Relaxed surfaces of HgMg3Te4 (I-42m)

Miller indices refer to the conventional cell with roughly a = 6.5 Å, c = 12.9 Å. A slab's termination, or an adsorbate's site, needn't be the most stable one. Unless it was free, the lattice is the bulk crystal's, which may come from another functional.

A (102) slab (5 Hg, 15 Mg and 20 Te atoms), relaxed in r2SCAN+rVV10:
40
Lattice="6.4698 0 0 0 18.2927 0 0 0 23.5368" pbc="T T F"
Te 1.613 9.141 6.928
Te 1.547 4.607 7.016
Te 1.555 18.246 7.018
Te 1.572 13.709 7.073
Mg 2.897 6.866 7.732
Mg 2.885 11.423 7.727
Hg 2.812 2.281 7.801
Mg 2.883 15.985 7.775
Mg 0.106 4.586 9.383
Hg 0.291 9.15 9.388
Mg 0.121 13.686 9.424
Mg 0.135 18.286 9.391
Te 5.013 2.28 9.529
Te 4.979 6.87 9.501
Te 4.967 11.413 9.504
Te 5.013 15.994 9.486
Te 1.743 4.573 11.692
Te 1.673 0.043 11.756
Mg 3.366 2.284 11.76
Mg 3.377 6.851 11.768
Te 1.743 9.13 11.845
Mg 3.366 11.419 11.776
Te 1.673 13.66 11.781
Hg 3.309 15.998 11.768
Te 4.967 2.289 14.033
Te 4.979 6.833 14.036
Te 5.013 11.422 14.008
Mg 0.121 0.017 14.113
Hg 0.291 4.552 14.148
Mg 0.135 13.709 14.145
Te 5.013 16.002 14.051
Mg 0.106 9.117 14.154
Hg 2.812 11.421 15.736
Mg 2.885 2.279 15.81
Mg 2.897 6.837 15.805
Mg 2.883 16.011 15.762
Te 1.547 9.096 16.52
Te 1.555 13.749 16.519
Te 1.572 18.287 16.464
Te 1.613 4.562 16.608

A (101) slab (6 Hg, 18 Mg and 24 Te atoms), relaxed in r2SCAN+rVV10:
48
Lattice="6.4698 0 0 0 14.4585 0 0 0 31.6778" pbc="T T F"
Te 1.286 4.988 7.519
Te 4.699 12.162 7.791
Hg 0.058 13.909 8.511
Mg 2.899 3.559 8.93
Te 4.652 7.831 9.091
Mg 6.027 10.103 9.156
Te 1.974 0.878 9.648
Mg 0.063 5.87 9.732
Mg 3.362 12.932 10.154
Te 4.972 3.635 10.745
Te 1.691 10.796 10.759
Mg 3.301 8.502 11.36
Mg 0.05 1.51 11.674
Te 1.535 6.496 12.126
Te 4.969 13.723 12.264
Hg 3.305 4.432 12.889
Hg 0.091 11.449 13.052
Te 4.825 9.302 13.601
Te 1.689 2.198 13.779
Mg 3.291 0.012 14.384
Mg 0.033 7.192 14.356
Te 4.886 5.077 15.175
Te 1.734 12.292 15.172
Mg 3.284 10.057 15.791
Mg 0.05 2.946 15.886
Te 4.969 0.71 16.506
Te 1.651 7.925 16.503
Mg 3.268 5.81 17.322
Mg 0.056 12.99 17.294
Te 4.924 10.804 17.899
Te 1.59 3.701 18.077
Hg 3.326 1.553 18.626
Hg 0.07 8.57 18.789
Te 1.734 13.738 19.414
Te 4.77 6.507 19.551
Mg 3.285 11.493 20.003
Mg 0.066 4.5 20.318
Te 4.926 2.206 20.919
Te 1.737 9.368 20.932
Mg 0.127 0.071 21.524
Mg 3.298 7.132 21.946
Te 5.209 12.125 22.03
Mg 2.792 2.9 22.522
Te 1.417 5.171 22.587
Mg 6.134 9.444 22.748
Hg 3.293 13.552 23.166
Te 1.464 0.84 23.887
Te 4.521 8.015 24.158

A (110) slab (5 Hg, 15 Mg and 20 Te atoms), relaxed in r2SCAN+rVV10 with the first 16 atoms held:
40
Lattice="7.92 0 0 -2.6348 7.4689 0 0 0 34.9426" pbc="T T F"
Mg 3.96 0 14.022
Te 3.982 2.787 13.987
Mg -1.317 3.734 14.022
Te -1.295 6.521 14.058
Mg 0 0 16.31
Te -0.039 2.786 16.31
Hg 2.643 3.734 16.31
Te 2.645 6.579 16.31
Mg 3.96 0 18.597
Te 3.982 2.787 18.633
Mg -1.317 3.734 18.597
Te -1.295 6.521 18.561
Hg 0 0 20.885
Te 0.003 2.844 20.885
Mg 2.643 3.734 20.885
Te 2.604 6.52 20.885
Te -0.169 2.876 6.982
Te 2.517 6.672 6.982
Mg 7.549 0.263 7.745
Hg 2.198 4.049 7.786
Mg 3.965 0.009 9.346
Mg 6.596 3.726 9.346
Te 3.974 2.792 9.545
Te -1.284 6.513 9.474
Te -0.028 2.865 11.703
Te 2.574 6.542 11.703
Hg 7.886 0.024 11.785
Mg 2.619 3.751 11.777
Mg 3.935 0.007 23.138
Mg 6.588 3.755 23.138
Te 3.959 2.803 23.164
Te -1.337 6.55 23.244
Te -0.028 2.81 25.415
Te 2.626 6.56 25.415
Mg 7.891 0.021 25.556
Hg 2.711 3.686 25.602
Mg 3.546 0.282 27.195
Mg 6.199 4.031 27.195
Te -1.47 6.644 27.902
Te 3.856 2.876 28.014

A (102) slab (8 Hg, 24 Mg and 32 Te atoms), relaxed in r2SCAN+rVV10 with the first 18 atoms held:
64
Lattice="6.4698 0 0 0 18.2927 0 0 0 30.3965" pbc="T T F"
Te 1.643 9.137 11.804
Te 4.878 11.423 14.02
Te 4.827 2.241 14.055
Hg 0 4.563 14.055
Te 4.827 6.885 14.054
Mg 0 9.136 14.055
Mg 0 13.71 14.055
Te 4.878 15.996 14.09
Mg 0 18.283 14.055
Mg 3.235 2.275 16.342
Mg 3.235 6.848 16.342
Te 1.592 9.099 16.342
Hg 3.235 11.421 16.342
Te 1.592 13.743 16.341
Mg 3.235 15.994 16.342
Te 1.643 18.282 16.306
Te 1.643 4.561 16.377
Te 4.878 6.847 18.593
Te 1.497 9.137 6.924
Te 1.429 4.601 7.022
Te 1.435 18.258 7.02
Te 1.462 13.708 7.052
Mg 2.764 11.421 7.733
Hg 2.699 2.284 7.835
Mg 2.77 6.862 7.755
Mg 2.752 15.991 7.782
Mg 6.452 4.582 9.382
Hg 0.144 9.148 9.363
Mg 6.46 13.693 9.386
Mg 6.466 18.288 9.378
Te 4.85 6.863 9.533
Te 4.841 11.419 9.524
Te 4.881 15.995 9.501
Te 4.879 2.283 9.581
Te 1.552 0.029 11.734
Te 1.603 4.57 11.697
Te 1.555 13.674 11.737
Mg 3.205 2.282 11.806
Mg 3.227 6.838 11.798
Mg 3.227 11.437 11.797
Hg 3.196 16.002 11.813
Mg 6.462 4.548 18.599
Mg 6.461 9.146 18.599
Mg 6.439 13.702 18.59
Hg 6.431 18.275 18.584
Te 4.79 2.311 18.659
Te 4.838 11.414 18.699
Te 4.787 15.956 18.663
Te 1.645 13.701 20.816
Te 1.606 4.565 20.872
Te 1.615 9.122 20.864
Te 1.647 18.282 20.896
Mg 3.225 2.291 21.01
Hg 3.379 6.837 21.033
Mg 3.217 11.402 21.015
Mg 3.231 15.989 21.019
Mg 6.005 9.122 22.642
Hg 5.934 13.7 22.562
Mg 5.987 18.286 22.614
Mg 5.998 4.563 22.663
Te 4.697 2.276 23.345
Te 4.664 11.383 23.375
Te 4.67 16.019 23.377
Te 4.732 6.848 23.472
